Relaxed structures: Sc5Pd2As

One point defect at a time was put into Sc5Pd2As: Pd-on-Sc antisite (11-fold site); As vacancy; Sc interstitial. The perfect cell has 32 atoms. Its lattice was held, and the atoms relaxed.

A neutral Pd-on-Sc antisite (11-fold site) in Sc5Pd2As (Fmmm), 32-atom cell, relaxed in r2SCAN:
32
Lattice="-3.4322 3.4322 6.7791 3.4322 -3.4322 6.7791 6.8646 6.8646 0" pbc="T T T"
Sc 3.271 3.519 0.366
Sc 2.294 1.047 2.021
Sc 4.644 5.859 2.04
As 3.49 3.377 3.286
As 0.024 0.04 3.462
Sc 2.243 5.675 4.52
Sc 2.356 -1.076 4.663
Sc 4.562 1.13 4.735
Sc 5.693 4.453 4.731
Sc 4.464 7.897 4.715
Sc 1.232 2.416 4.767
Sc 6.818 6.868 6.566
Pd -0.898 2.534 6.678
Pd 4.323 5.834 6.745
Pd 2.402 7.755 6.745
Pd 4.317 -0.997 6.757
Pd 2.435 0.885 6.757
Pd 5.987 2.555 6.822
Pd 1.052 4.484 6.782
Pd 7.906 4.474 6.755
Sc 3.519 3.271 7.146
Sc 4.563 7.995 8.746
Sc 1.047 2.294 8.8
Sc 5.859 4.644 8.819
Sc 2.363 5.796 8.81
Sc 2.389 -1.043 8.875
Pd 4.321 0.889 9.116
As 3.377 3.49 10.065
As 0.04 0.024 10.241
Sc 2.416 1.232 11.546
Sc 4.453 5.693 11.51
Sc 6.868 6.818 13.345

A neutral Pd-on-Sc antisite (11-fold site) in Sc5Pd2As (Fmmm), 32-atom cell, relaxed in PBEsol:
32
Lattice="-3.4262 3.4262 6.6048 3.4262 -3.4262 6.6048 6.8517 6.8517 0" pbc="T T T"
Sc 3.285 3.498 0.316
Sc 2.296 1.047 1.966
Sc 4.622 5.831 1.991
As 3.477 3.378 3.215
As 0.022 0.031 3.354
Sc 2.234 5.661 4.412
Sc 2.356 -1.07 4.56
Sc 4.549 1.123 4.604
Sc 1.217 2.405 4.629
Sc 5.696 4.445 4.613
Sc 4.462 7.888 4.6
Sc 6.82 6.851 6.431
Pd -0.9 2.526 6.506
Pd 4.319 -0.979 6.592
Pd 2.448 0.893 6.592
Pd 7.863 4.437 6.587
Pd 1.026 4.452 6.611
Pd 4.316 5.839 6.566
Pd 2.413 7.742 6.566
Pd 5.955 2.528 6.681
Sc 3.498 3.285 6.921
Sc 4.547 7.973 8.534
Sc 1.047 2.296 8.571
Sc 5.831 4.622 8.596
Sc 2.362 5.788 8.589
Sc 2.393 -1.033 8.653
Pd 4.366 0.94 8.832
As 3.378 3.477 9.82
As 0.031 0.022 9.959
Sc 2.405 1.217 11.233
Sc 4.445 5.696 11.218
Sc 6.851 6.82 13.036

A neutral As vacancy in Sc5Pd2As (Fmmm), 32-atom cell, relaxed in r2SCAN:
{"group": "C222", "cell": {"a": 9.708, "b": 13.558, "c": 9.708}, "sites": [["As", "2a", 0, 0, 0], ["As", "2c", 0, 0.5, 0.5], ["As", "2d", 0, 0, 0.5], ["Pd", "4k", 0.25, 0.25, 0.6114], ["Pd", "4k", 0.25, 0.25, 0.8915], ["Pd", "8l", 0.1098, 0.2525, 0.2479], ["Sc", "4g", 0, 0.2456, 0], ["Sc", "4h", 0, 0.2507, 0.5], ["Sc", "8l", 0.0904, 0.0979, 0.749], ["Sc", "8l", 0.0913, 0.4001, 0.7462], ["Sc", "8l", 0.2465, 0.0992, 0.0902], ["Sc", "8l", 0.2492, 0.0987, 0.4087]]}

A neutral As vacancy in Sc5Pd2As (Fmmm), 32-atom cell, relaxed in PBEsol:
{"group": "C222", "cell": {"a": 9.691, "b": 13.21, "c": 9.69}, "sites": [["As", "2a", 0, 0, 0], ["As", "2c", 0, 0.5, 0.5], ["As", "2d", 0, 0, 0.5], ["Pd", "4k", 0.25, 0.25, 0.6121], ["Pd", "4k", 0.25, 0.25, 0.8908], ["Pd", "8l", 0.1106, 0.2543, 0.2477], ["Sc", "4g", 0, 0.2473, 0], ["Sc", "4h", 0, 0.2534, 0.5], ["Sc", "8l", 0.0892, 0.0987, 0.7487], ["Sc", "8l", 0.0931, 0.4011, 0.7463], ["Sc", "8l", 0.2445, 0.0992, 0.0911], ["Sc", "8l", 0.2475, 0.0987, 0.4089]]}

A neutral Sc interstitial in Sc5Pd2As (Fmmm), 32-atom cell, relaxed in r2SCAN:
33
Lattice="-3.4322 3.4322 6.7791 3.4322 -3.4322 6.7791 6.8646 6.8646 0" pbc="T T T"
Sc 2.258 1.032 1.794
Sc 4.464 5.806 2.073
As 3.17 3.359 2.87
As 0.024 0.042 3.204
Sc 1.012 2.315 4.531
Sc 2.29 -1.094 4.636
Sc 4.333 1.077 4.606
Sc 2.179 6.095 4.599
Sc 6.079 4.756 4.668
Sc 4.571 7.953 4.693
Sc 3.542 3.752 5.384
Pd 4.082 -0.847 6.717
Sc 0.202 0.095 6.714
Sc 6.687 0.057 6.716
Pd 2.542 1.471 6.719
Pd -0.89 2.433 6.718
Pd 5.664 2.653 6.713
Pd 1.182 4.275 6.721
Pd 7.846 4.346 6.712
Pd 4.389 5.994 6.715
Pd 2.358 7.859 6.715
Sc 3.562 3.748 8.069
Sc 4.57 7.951 8.74
Sc 2.291 -1.095 8.796
Sc 4.337 1.07 8.828
Sc 6.089 4.764 8.76
Sc 2.181 6.089 8.826
Sc 1.015 2.318 8.902
As 0.027 0.045 10.229
As 3.161 3.356 10.575
Sc 4.466 5.803 11.356
Sc 2.258 1.029 11.644
Sc 6.799 6.8 13.496

A neutral Sc interstitial in Sc5Pd2As (Fmmm), 32-atom cell, relaxed in PBEsol:
33
Lattice="-3.4262 3.4262 6.6048 3.4262 -3.4262 6.6048 6.8517 6.8517 0" pbc="T T T"
Sc 2.267 1.007 1.733
Sc 4.445 5.773 2.03
As 3.155 3.33 2.745
As 0.022 0.039 3.115
Sc 4.328 1.11 4.448
Sc 1.027 2.3 4.397
Sc 2.291 -1.077 4.52
Sc 2.168 6.102 4.548
Sc 6.071 4.735 4.558
Sc 4.577 7.944 4.566
Sc 3.538 3.764 5.221
Pd 4.076 -0.819 6.545
Sc 0.2 0.081 6.542
Sc 6.636 0.058 6.545
Pd 2.547 1.465 6.544
Pd -0.87 2.402 6.545
Pd 5.642 2.647 6.545
Pd 1.173 4.208 6.546
Pd 7.837 4.299 6.543
Pd 4.363 6.01 6.542
Pd 2.347 7.9 6.543
Sc 3.54 3.768 7.874
Sc 6.074 4.737 8.529
Sc 2.166 6.104 8.538
Sc 4.577 7.942 8.522
Sc 2.29 -1.077 8.567
Sc 4.326 1.11 8.639
Sc 1.028 2.299 8.691
As 0.022 0.039 9.974
As 3.154 3.324 10.347
Sc 4.444 5.771 11.057
Sc 2.266 1.006 11.357
Sc 6.808 6.806 13.15
